Relaxed structures from a DFT study of the reaction BCl* → B* + Cl* (decomposition of an adsorbed fragment; the group's Cl moves to a surface Si atom that is bonded to its site) bridging neighbouring atoms of two dimers in one row (Si and Si) on otherwise clean Si(001)-2×1

They can include metastable forms and reference structures, such as a clean host or a free molecule. Learned potentials proposed many of the starting structures, and made any amorphous part.

A slab (BClH32Si112), relaxed in r2SCAN+rVV10 with the first 64 atoms held:
146
Lattice="15.3748 0 0 0 15.3748 0 0 0 22.5" pbc="T T F"
H 1.922 0.789 6
H 5.766 0.789 6
H 9.609 0.789 6
H 13.453 0.789 6
H 1.922 3.055 6
H 5.766 3.055 6
H 9.609 3.055 6
H 13.453 3.055 6
H 1.922 4.633 6
H 5.766 4.633 6
H 9.609 4.633 6
H 13.453 4.633 6
H 1.922 6.899 6
H 5.766 6.899 6
H 9.609 6.899 6
H 13.453 6.899 6
H 1.922 8.476 6
H 5.766 8.476 6
H 9.609 8.476 6
H 13.453 8.476 6
H 1.922 10.742 6
H 5.766 10.742 6
H 9.609 10.742 6
H 13.453 10.742 6
H 1.922 12.32 6
H 5.766 12.32 6
H 9.609 12.32 6
H 13.453 12.32 6
H 1.922 14.586 6
H 5.766 14.586 6
H 9.609 14.586 6
H 13.453 14.586 6
Si 1.922 1.922 6.968
Si 5.766 1.922 6.968
Si 9.609 1.922 6.968
Si 13.453 1.922 6.968
Si 1.922 5.766 6.968
Si 5.766 5.766 6.968
Si 9.609 5.766 6.968
Si 13.453 5.766 6.968
Si 1.922 9.609 6.968
Si 5.766 9.609 6.968
Si 9.609 9.609 6.968
Si 13.453 9.609 6.968
Si 1.922 13.453 6.968
Si 5.766 13.453 6.968
Si 9.609 13.453 6.968
Si 13.453 13.453 6.968
Si 0 1.922 8.327
Si 3.844 1.922 8.327
Si 7.687 1.922 8.327
Si 11.531 1.922 8.327
Si 0 5.766 8.327
Si 3.844 5.766 8.327
Si 7.687 5.766 8.327
Si 11.531 5.766 8.327
Si 0 9.609 8.327
Si 3.844 9.609 8.327
Si 7.687 9.609 8.327
Si 11.531 9.609 8.327
Si 0 13.453 8.327
Si 3.844 13.453 8.327
Si 7.687 13.453 8.327
Si 11.531 13.453 8.327
Si 15.308 0 9.682
Si 3.904 3.845 9.686
Si 7.669 3.847 9.692
Si 15.346 3.844 9.687
Si 11.567 3.851 9.703
Si 3.851 7.682 9.673
Si 7.638 7.689 9.677
Si 11.573 7.677 9.664
Si 15.316 7.686 9.679
Si 3.901 11.536 9.671
Si 7.675 11.533 9.68
Si 11.611 11.54 9.668
Si 15.364 11.533 9.682
Si 3.868 15.37 9.699
Si 7.629 15.371 9.693
Si 11.529 15.369 9.699
Si 1.944 3.842 10.938
Si 1.892 7.686 10.942
Si 9.615 7.685 10.907
Si 1.957 11.533 10.94
Si 9.657 11.561 10.914
Si 1.889 15.373 10.942
Si 9.61 3.866 10.993
Si 9.565 15.35 10.986
Si 13.466 3.847 11.149
Si 5.732 7.674 11.108
Si 13.435 7.685 11.138
Si 5.782 11.549 11.118
Si 13.49 11.536 11.134
Si 13.419 15.372 11.141
Si 5.794 3.836 11.15
Si 5.752 15.357 11.169
Si 9.755 9.622 12.159
Si 1.913 1.922 12.267
Si 9.592 1.919 12.292
Si 1.907 5.762 12.266
Si 9.596 5.819 12.307
Si 1.934 9.61 12.266
Si 9.582 13.42 12.326
Si 1.917 13.452 12.272
Si 5.732 5.776 12.548
Si 5.72 9.606 12.469
Si 13.468 9.612 12.532
Si 13.442 13.451 12.546
Si 5.763 1.915 12.568
Si 13.442 1.919 12.552
Si 13.439 5.77 12.559
Si 5.78 13.424 12.597
Si 7.864 9.628 13.456
Si 0.098 1.817 13.803
Si 7.784 1.79 13.83
Si 3.726 2.027 13.804
Si 11.413 1.998 13.809
Si 3.715 5.652 13.804
Si 11.395 5.728 13.811
Si 0.096 5.876 13.808
Si 7.742 5.869 13.833
Si 0.114 9.504 13.793
Si 3.747 9.718 13.808
Si 11.452 9.724 13.784
Si 3.731 13.339 13.811
Si 11.423 13.308 13.817
Si 0.096 13.557 13.804
Si 7.811 13.441 13.89
Si 0.982 3.845 14.541
Si 2.849 7.69 14.532
Si 0.988 11.532 14.539
Si 10.546 15.33 14.549
Si 2.843 15.37 14.536
Si 8.668 3.833 14.581
Si 10.891 7.754 14.923
Si 8.466 7.842 14.97
Si 8.539 11.4 15.006
Si 10.886 3.86 15.185
Si 0.62 -0.001 15.256
Si 3.207 3.839 15.27
Si 0.629 7.695 15.259
Si 3.214 11.528 15.271
Si 10.976 11.483 15.306
Si 8.33 15.331 15.259
B 8.007 9.637 15.562
Cl 11.571 7.761 16.882

A slab (BClH32Si112), relaxed in r2SCAN+rVV10 with the first 64 atoms held:
146
Lattice="15.3748 0 0 0 15.3748 0 0 0 22.5" pbc="T T F"
H 1.922 0.789 6
H 5.766 0.789 6
H 9.609 0.789 6
H 13.453 0.789 6
H 1.922 3.055 6
H 5.766 3.055 6
H 9.609 3.055 6
H 13.453 3.055 6
H 1.922 4.633 6
H 5.766 4.633 6
H 9.609 4.633 6
H 13.453 4.633 6
H 1.922 6.899 6
H 5.766 6.899 6
H 9.609 6.899 6
H 13.453 6.899 6
H 1.922 8.476 6
H 5.766 8.476 6
H 9.609 8.476 6
H 13.453 8.476 6
H 1.922 10.742 6
H 5.766 10.742 6
H 9.609 10.742 6
H 13.453 10.742 6
H 1.922 12.32 6
H 5.766 12.32 6
H 9.609 12.32 6
H 13.453 12.32 6
H 1.922 14.586 6
H 5.766 14.586 6
H 9.609 14.586 6
H 13.453 14.586 6
Si 1.922 1.922 6.968
Si 5.766 1.922 6.968
Si 9.609 1.922 6.968
Si 13.453 1.922 6.968
Si 1.922 5.766 6.968
Si 5.766 5.766 6.968
Si 9.609 5.766 6.968
Si 13.453 5.766 6.968
Si 1.922 9.609 6.968
Si 5.766 9.609 6.968
Si 9.609 9.609 6.968
Si 13.453 9.609 6.968
Si 1.922 13.453 6.968
Si 5.766 13.453 6.968
Si 9.609 13.453 6.968
Si 13.453 13.453 6.968
Si 0 1.922 8.327
Si 3.844 1.922 8.327
Si 7.687 1.922 8.327
Si 11.531 1.922 8.327
Si 0 5.766 8.327
Si 3.844 5.766 8.327
Si 7.687 5.766 8.327
Si 11.531 5.766 8.327
Si 0 9.609 8.327
Si 3.844 9.609 8.327
Si 7.687 9.609 8.327
Si 11.531 9.609 8.327
Si 0 13.453 8.327
Si 3.844 13.453 8.327
Si 7.687 13.453 8.327
Si 11.531 13.453 8.327
Si 15.322 0 9.674
Si 3.897 3.849 9.695
Si 7.662 3.846 9.697
Si 15.351 3.843 9.693
Si 11.569 3.851 9.708
Si 3.85 7.682 9.676
Si 7.64 7.695 9.687
Si 11.587 7.681 9.668
Si 15.334 7.683 9.672
Si 3.883 11.535 9.672
Si 7.657 11.53 9.675
Si 11.607 11.54 9.668
Si 15.367 11.531 9.683
Si 3.864 15.373 9.683
Si 7.626 15.368 9.691
Si 11.538 15.367 9.697
Si 1.897 0.004 10.936
Si 9.629 7.671 10.916
Si 9.644 11.545 10.902
Si 1.941 3.856 10.958
Si 9.607 3.871 10.994
Si 1.896 7.682 10.951
Si 1.945 11.519 10.958
Si 9.571 15.362 10.98
Si 5.74 0.002 11.15
Si 13.433 0.005 11.126
Si 5.73 7.673 11.117
Si 13.459 7.662 11.126
Si 5.767 11.542 11.115
Si 13.484 11.518 11.131
Si 5.791 3.862 11.163
Si 13.467 3.85 11.157
Si 9.739 9.624 12.185
Si 1.914 1.919 12.264
Si 9.581 1.924 12.301
Si 1.924 5.77 12.287
Si 9.619 5.812 12.322
Si 1.942 9.6 12.279
Si 9.535 13.405 12.304
Si 1.913 13.459 12.257
Si 5.668 9.605 12.477
Si 13.526 9.587 12.518
Si 13.506 13.45 12.514
Si 5.741 1.925 12.558
Si 13.469 1.912 12.55
Si 5.722 5.796 12.584
Si 13.459 5.767 12.576
Si 5.725 13.445 12.555
Si 7.818 9.588 13.455
Si 11.467 13.42 13.748
Si 0.117 1.819 13.81
Si 7.763 1.825 13.817
Si 3.718 2.038 13.812
Si 11.431 1.976 13.796
Si 3.689 5.73 13.818
Si 11.409 5.813 13.818
Si 0.112 5.901 13.828
Si 7.767 5.915 13.841
Si 11.532 9.363 13.793
Si 0.139 9.459 13.825
Si 3.703 9.643 13.818
Si 3.708 13.346 13.806
Si 7.734 13.492 13.848
Si 0.126 13.555 13.813
Si 10.643 11.37 14.45
Si 2.841 0.007 14.544
Si 0.994 3.866 14.525
Si 0.996 11.503 14.521
Si 10.448 15.363 14.541
Si 8.65 3.864 14.584
Si 8.332 11.419 14.935
Si 3.07 7.687 14.991
Si 8.605 7.838 15.033
Si 10.873 3.871 15.072
Si 3.21 3.87 15.233
Si 3.213 11.508 15.223
Si 8.247 15.351 15.246
Si 0.618 0.002 15.272
Si 11.046 7.646 15.319
Si 0.644 7.68 15.323
B 8.019 9.589 15.55
Cl 4.046 7.695 16.84
